Relaxed crystal structures

Mn2V3O8 (P63), relaxed in r2SCAN+U:
{"group": "P6_3", "cell": {"a": 5.882, "c": 9.638}, "sites": [["Mn", "2b", "1/3", "2/3", 0], ["Mn", "2b", "1/3", "2/3", 0.3984], ["V", "6c", 0.1582, 0.3247, 0.7165], ["O", "2a", 0, 0, 0.3225], ["O", "2b", "1/3", "2/3", 0.6095], ["O", "6c", 0.0396, 0.5331, 0.8326], ["O", "6c", 0.1453, 0.8247, 0.119]]}

Al2VO5 (Pnnm), relaxed in r2SCAN+U:
{"group": "Pnnm", "cell": {"a": 7.744, "b": 8.253, "c": 5.773}, "sites": [["Al", "4e", 0, 0, 0.2505], ["Al", "4g", 0.37, 0.1373, 0.5], ["V", "4g", 0.2326, 0.2384, 0], ["O", "4g", 0.4438, 0.3565, 0.5], ["O", "4g", 0.4262, 0.3646, 0], ["O", "4g", 0.0988, 0.4069, 0], ["O", "8h", 0.2277, 0.1145, 0.2571]]}
